Relaxed surfaces of ZnMn4N5 (I4/m)

Miller indices refer to the conventional cell with roughly a = 6.7 Å, c = 4.2 Å. A slab's termination, or an adsorbate's site, needn't be the most stable one. Unless it was free, the lattice is the bulk crystal's, which may come from another functional.

A (310) slab (40 Mn, 50 N and 10 Zn atoms), relaxed in r2SCAN:
100
Lattice="4.1609 0 0 0 21.0871 0 0 0 22.9111" pbc="T T F"
N 0 6.293 7.133
N 2.08 16.836 7.133
Mn 2.08 6.292 7.187
Mn 0 8.361 7.25
Zn 2.08 10.509 7.197
Mn 0 16.836 7.187
Mn 2.08 18.905 7.25
Zn 0 21.052 7.197
Mn 2.08 2.138 7.265
N 0 2.225 7.335
Mn 0 4.247 7.278
N 2.08 8.301 7.315
N 0 10.535 7.322
Mn 0 12.681 7.265
N 2.08 12.768 7.335
Mn 2.08 14.791 7.278
N 0 18.844 7.315
N 2.08 21.079 7.322
N 2.08 4.228 7.365
N 0 14.772 7.365
Mn 2.08 0.012 9.319
Mn 0 2.084 9.331
N 2.08 2.061 9.333
Zn 0 6.321 9.266
Mn 2.08 8.418 9.335
Mn 0 10.556 9.319
N 0 12.604 9.333
Mn 2.08 12.628 9.331
Zn 2.08 16.864 9.266
Mn 0 18.961 9.335
N 0 0.034 9.437
N 0 4.115 9.449
Mn 2.08 4.221 9.414
N 0 8.528 9.398
N 2.08 10.577 9.437
N 2.08 14.659 9.449
Mn 0 14.765 9.414
N 2.08 19.071 9.398
N 2.08 6.328 9.468
N 0 16.872 9.468
N 2.08 8.403 11.342
N 0 18.947 11.342
Mn 0 8.404 11.436
Mn 2.08 18.947 11.436
Mn 0 0.003 11.459
N 0 2.109 11.456
Zn 2.08 2.109 11.456
Mn 0 4.215 11.452
N 2.08 4.327 11.456
Mn 2.08 6.357 11.476
N 0 10.434 11.456
Mn 2.08 10.546 11.459
Zn 0 12.652 11.456
N 2.08 12.652 11.456
Mn 2.08 14.758 11.452
N 0 14.871 11.456
Mn 0 16.901 11.476
N 2.08 20.978 11.456
N 0 6.358 11.569
N 2.08 16.901 11.569
N 0 8.433 13.443
N 2.08 18.977 13.443
N 0 0.102 13.462
N 0 4.184 13.475
N 2.08 6.233 13.513
Mn 0 10.54 13.497
N 2.08 10.646 13.462
N 2.08 14.727 13.475
N 0 16.777 13.513
Mn 2.08 21.083 13.497
Mn 0 2.133 13.58
N 2.08 2.157 13.578
Mn 2.08 4.205 13.592
Mn 0 6.343 13.576
Zn 2.08 8.44 13.646
N 0 12.7 13.578
Mn 2.08 12.677 13.58
Mn 0 14.749 13.592
Mn 2.08 16.887 13.576
Zn 0 18.984 13.646
N 0 10.533 15.547
N 2.08 21.076 15.547
N 0 1.993 15.576
Mn 2.08 2.08 15.646
N 2.08 4.226 15.589
N 0 6.46 15.596
Mn 2.08 10.514 15.633
N 2.08 12.536 15.576
Mn 0 12.623 15.646
N 0 14.77 15.589
N 2.08 17.004 15.596
Mn 0 21.057 15.633
Zn 0 4.252 15.714
Mn 2.08 6.4 15.661
Mn 0 8.469 15.724
Zn 2.08 14.796 15.714
Mn 0 16.943 15.661
Mn 2.08 19.013 15.724
N 2.08 8.468 15.778
N 0 19.012 15.778

A (001) slab (24 Mn, 30 N and 6 Zn atoms), relaxed in r2SCAN:
60
Lattice="6.6683 0 0 0 6.6683 0 0 0 24.6824" pbc="T T F"
Zn 0 0 7.116
N 4.61 0.707 7.229
Mn 2.648 1.339 7.201
N 0.707 2.059 7.229
Mn 5.329 2.648 7.201
N 3.334 3.334 7.158
Mn 1.339 4.021 7.201
N 5.961 4.61 7.229
Mn 4.021 5.329 7.201
N 2.059 5.961 7.229
Mn 4.682 0.697 9.234
Mn 0.697 1.987 9.234
Zn 3.334 3.334 9.203
Mn 5.972 4.682 9.234
Mn 1.987 5.972 9.234
N 0 0 9.269
N 2.579 1.245 9.297
N 5.424 2.579 9.297
N 1.245 4.09 9.297
N 4.09 5.424 9.297
Zn 0 0 11.327
N 4.577 0.739 11.3
Mn 2.622 1.332 11.303
N 0.739 2.092 11.3
Mn 5.337 2.622 11.303
N 3.334 3.334 11.29
Mn 1.332 4.046 11.303
N 5.929 4.577 11.3
Mn 4.046 5.337 11.303
N 2.092 5.929 11.3
N 0 0 13.393
Mn 4.666 0.711 13.379
N 2.595 1.243 13.382
Mn 0.711 2.002 13.379
N 5.426 2.595 13.382
Zn 3.334 3.334 13.355
N 1.243 4.074 13.382
Mn 5.957 4.666 13.379
N 4.074 5.426 13.382
Mn 2.002 5.957 13.379
N 4.579 0.755 15.385
Mn 2.637 1.348 15.448
N 0.755 2.09 15.385
Mn 5.321 2.637 15.448
N 3.334 3.334 15.412
Mn 1.348 4.031 15.448
N 5.913 4.579 15.385
Mn 4.031 5.321 15.448
N 2.09 5.913 15.385
Zn 0 0 15.481
N 0 0 17.526
Mn 4.673 0.687 17.482
N 2.627 1.275 17.453
Mn 0.687 1.996 17.482
N 5.393 2.627 17.453
N 1.275 4.042 17.453
Mn 5.982 4.673 17.482
N 4.042 5.393 17.453
Mn 1.996 5.982 17.482
Zn 3.334 3.334 17.565

A (110) slab (24 Mn, 30 N and 6 Zn atoms), relaxed in r2SCAN:
60
Lattice="4.1609 0 0 0 9.4304 0 0 0 28.4257" pbc="T T F"
Zn 2.08 0.251 7.149
N 0 0.198 7.277
Mn 0 1.957 8.15
N 2.08 2.016 8.214
N 0 6.746 8.173
Mn 2.08 6.793 8.18
Mn 0 8.569 8.938
N 0 3.744 9.129
Mn 2.08 3.746 9.086
N 2.08 8.563 9.111
N 2.08 5.648 9.801
Mn 0 5.671 9.807
N 0 0.965 9.979
Mn 2.08 0.966 9.982
N 0 7.428 10.865
Mn 2.08 7.551 10.943
N 2.08 2.727 10.969
Mn 0 2.842 10.957
N 0 4.705 11.792
Zn 2.08 4.744 11.831
Zn 0 9.428 11.843
N 2.08 0.021 11.859
Mn 0 6.618 12.722
Mn 2.08 1.916 12.807
N 0 2.006 12.845
N 2.08 6.704 12.787
Mn 0 3.805 13.778
N 0 8.499 13.827
Mn 2.08 8.523 13.772
N 2.08 3.762 13.87
N 0 5.684 14.549
Mn 0 0.924 14.647
N 2.08 0.948 14.593
Mn 2.08 5.641 14.642
N 0 2.742 15.634
N 2.08 7.441 15.575
Mn 0 7.531 15.613
Mn 2.08 2.828 15.698
Zn 2.08 0.018 16.577
Zn 0 4.703 16.589
N 2.08 4.742 16.626
N 0 9.426 16.561
Mn 0 1.895 17.476
Mn 2.08 6.605 17.462
N 0 6.72 17.451
N 2.08 2.019 17.555
Mn 0 8.481 18.438
N 2.08 8.482 18.441
N 0 3.799 18.618
Mn 2.08 3.775 18.613
N 0 0.883 19.309
Mn 0 5.7 19.334
N 2.08 5.702 19.29
Mn 2.08 0.876 19.482
Mn 0 2.654 20.239
N 2.08 2.7 20.246
N 0 7.43 20.206
Mn 2.08 7.489 20.27
N 2.08 9.248 21.143
Zn 0 9.195 21.272

A (100) slab (32 Mn, 40 N and 8 Zn atoms, net moment 1.4 μB), relaxed in r2SCAN:
80
Lattice="4.1609 0 0 0 13.3367 0 0 0 27.6167" pbc="T T F"
Zn 0 13.103 7.164
N 2.08 13.107 7.277
N 0 4.488 7.945
Mn 2.08 11.239 7.907
Mn 2.08 4.43 7.974
N 0 11.192 7.982
N 2.08 9.27 8.398
N 2.08 2.531 8.464
Mn 0 2.629 8.515
Mn 0 9.28 8.466
Mn 2.08 0.629 9.031
N 0 0.693 9.213
N 0 7.429 9.246
Mn 2.08 7.448 9.153
Mn 0 5.364 9.685
N 2.08 5.49 9.686
Mn 0 11.973 9.841
N 2.08 12.087 9.874
Zn 2.08 9.97 10.445
Zn 2.08 3.26 10.473
N 0 3.409 10.557
N 0 10.068 10.609
N 2.08 1.241 11.223
Mn 0 1.316 11.189
N 2.08 7.939 11.248
Mn 0 8 11.196
N 0 5.947 11.707
Mn 2.08 5.964 11.768
N 0 12.602 11.754
Mn 2.08 12.645 11.813
Mn 0 4.055 12.457
Mn 0 10.702 12.49
N 2.08 4.082 12.56
N 2.08 10.739 12.576
Mn 2.08 1.992 13.115
N 0 2.088 13.097
Mn 2.08 8.662 13.128
N 0 8.756 13.107
Zn 0 0.017 13.837
Zn 0 6.651 13.78
N 2.08 6.687 13.834
N 2.08 13.318 13.782
N 0 4.58 14.519
Mn 2.08 4.677 14.502
N 0 11.249 14.509
Mn 2.08 11.343 14.489
N 2.08 9.266 15.04
N 2.08 2.586 15.057
Mn 0 9.303 15.127
Mn 0 2.613 15.16
Mn 2.08 0.704 15.849
Mn 2.08 7.36 15.804
N 0 0.721 15.91
N 0 7.403 15.863
Mn 0 5.352 16.427
N 2.08 5.428 16.394
Mn 0 12.005 16.421
N 2.08 12.065 16.369
N 0 9.937 17.008
N 0 3.259 17.059
Zn 2.08 3.409 17.143
Zn 2.08 10.035 17.172
N 2.08 7.918 17.743
Mn 0 8.032 17.776
N 2.08 1.178 17.931
Mn 0 1.304 17.932
N 0 5.975 18.404
N 0 12.576 18.371
Mn 2.08 12.557 18.464
Mn 2.08 6.039 18.586
Mn 0 4.039 19.102
N 2.08 4.138 19.153
Mn 0 10.725 19.151
N 2.08 10.735 19.218
Mn 2.08 2.238 19.642
N 0 8.813 19.635
N 0 2.18 19.672
Mn 2.08 8.766 19.71
N 2.08 6.898 20.34
Zn 0 6.902 20.452
